Relaxed structures from a DFT study of Cl substituting for Si at the coincidence interface of tetragonal WSi2(110) with Ti-terminated TiN(111)

They can include metastable forms and reference structures, such as a clean host or a free molecule. Learned potentials proposed many of the starting structures, and made any amorphous part.

A slab (ClN27Si47Ti36W24, net moment 4.3 μB), relaxed in r2SCAN with the first 30 atoms held:
135
Lattice="9.0291 0 0 4.4596 7.8509 0 0 0 33.88" pbc="T T F"
N 1.391 0.818 12.52
N 4.408 0.818 12.522
N 7.414 0.821 12.527
N 2.881 3.44 12.522
N 5.901 3.442 12.517
N 8.901 3.417 12.461
N 4.369 6.053 12.527
N 7.361 6.063 12.461
N 10.404 6.063 12.454
Ti 8.886 5.18 13.422
Ti 10.402 2.576 13.632
Ti 7.371 7.783 13.632
Ti 4.413 2.576 13.725
Ti 7.414 2.59 13.675
Ti 5.907 5.179 13.675
Ti 11.871 5.183 13.668
Ti 10.363 7.774 13.668
Ti 13.374 7.792 13.751
Si 8.937 2.497 15.885
Si 11.16 3.834 15.91
Si 6.61 3.855 15.916
Si 6.579 6.549 15.885
Si 11.193 6.523 15.89
Si 8.839 7.822 15.91
W 6.65 1.259 16.034
W 4.373 5.172 16.034
W 8.887 5.18 15.976
W 2.151 1.26 16.056
Si 4.372 2.553 16.194
Si 13.402 7.808 16.215
Cl 10.399 6.06 4.717
Ti 10.424 2.537 6.51
Ti 4.393 2.565 6.508
Ti 7.411 2.562 6.508
Ti 5.882 5.19 6.508
Ti 8.883 5.178 6.508
Ti 11.921 5.173 6.505
Ti 7.348 7.822 6.51
Ti 10.38 7.822 6.505
Ti 13.416 7.817 6.509
N 2.902 1.697 7.625
N 5.908 1.715 7.615
N 8.916 1.694 7.621
N 4.402 4.302 7.615
N 7.376 4.301 7.609
N 10.406 4.31 7.586
N 5.869 6.927 7.621
N 8.881 6.931 7.586
N 11.894 6.93 7.59
Ti 1.398 0.821 8.835
Ti 4.412 0.819 8.818
Ti 7.414 0.82 8.824
Ti 2.885 3.443 8.818
Ti 5.894 3.438 8.82
Ti 8.905 3.441 8.8
Ti 4.368 6.054 8.824
Ti 7.383 6.055 8.8
Ti 10.394 6.057 8.797
N 8.893 5.184 10.041
N 4.398 2.568 10.085
N 7.403 2.556 10.064
N 10.416 2.558 10.067
N 5.872 5.186 10.064
N 11.911 5.188 10.063
N 7.362 7.806 10.067
N 10.387 7.805 10.063
N 13.384 7.798 10.074
Ti 2.906 1.699 11.334
Ti 5.899 1.695 11.348
Ti 8.917 1.698 11.311
Ti 4.38 4.304 11.348
Ti 7.373 4.299 11.27
Ti 10.421 4.304 11.268
Ti 5.874 6.927 11.311
Ti 8.883 6.947 11.268
Ti 11.88 6.923 11.314
Si 5.532 0.597 18.247
Si 7.78 1.913 18.247
W 10.026 3.219 18.248
Si 3.245 4.527 18.247
Si 7.77 4.53 18.206
Si 5.5 5.832 18.247
Si 10.005 5.831 18.204
W 7.745 7.14 18.248
Si 1.034 0.61 18.314
Si 3.251 1.901 18.305
W 5.528 3.226 18.279
W 12.244 7.135 18.282
W 2.14 1.254 20.543
W 6.657 1.254 20.529
Si 4.398 2.568 20.544
Si 8.909 2.574 20.529
Si 6.641 3.874 20.539
Si 11.141 3.873 20.525
W 4.371 5.181 20.529
W 8.886 5.181 20.519
Si 6.631 6.487 20.529
Si 11.131 6.487 20.543
Si 8.863 7.787 20.526
Si 13.371 7.791 20.547
Si 1.018 0.601 22.817
Si 5.531 0.598 22.81
Si 3.261 1.906 22.811
Si 7.778 1.908 22.804
W 5.511 3.216 22.781
W 10.033 3.21 22.789
Si 3.245 4.526 22.81
Si 7.773 4.532 22.812
Si 5.493 5.833 22.804
Si 10.003 5.83 22.801
W 12.251 7.139 22.802
W 7.739 7.151 22.789
W 2.138 1.253 25.048
W 6.653 1.261 25.032
W 4.375 5.175 25.032
W 8.861 5.166 24.997
Si 4.384 2.56 25.072
Si 8.912 2.569 25.099
Si 6.644 3.876 25.071
Si 11.13 3.902 25.123
Si 6.628 6.493 25.099
Si 11.117 6.479 25.131
Si 8.883 7.764 25.123
Si 13.365 7.787 25.108
W 5.532 3.228 27.177
W 10.046 3.219 27.245
W 12.243 7.134 27.239
W 7.753 7.159 27.245
Si 1.039 0.613 27.346
Si 5.552 0.668 27.385
Si 3.284 1.92 27.351
Si 7.735 1.917 27.352
Si 3.315 4.511 27.385
Si 7.813 4.556 27.353
Si 5.48 5.792 27.352
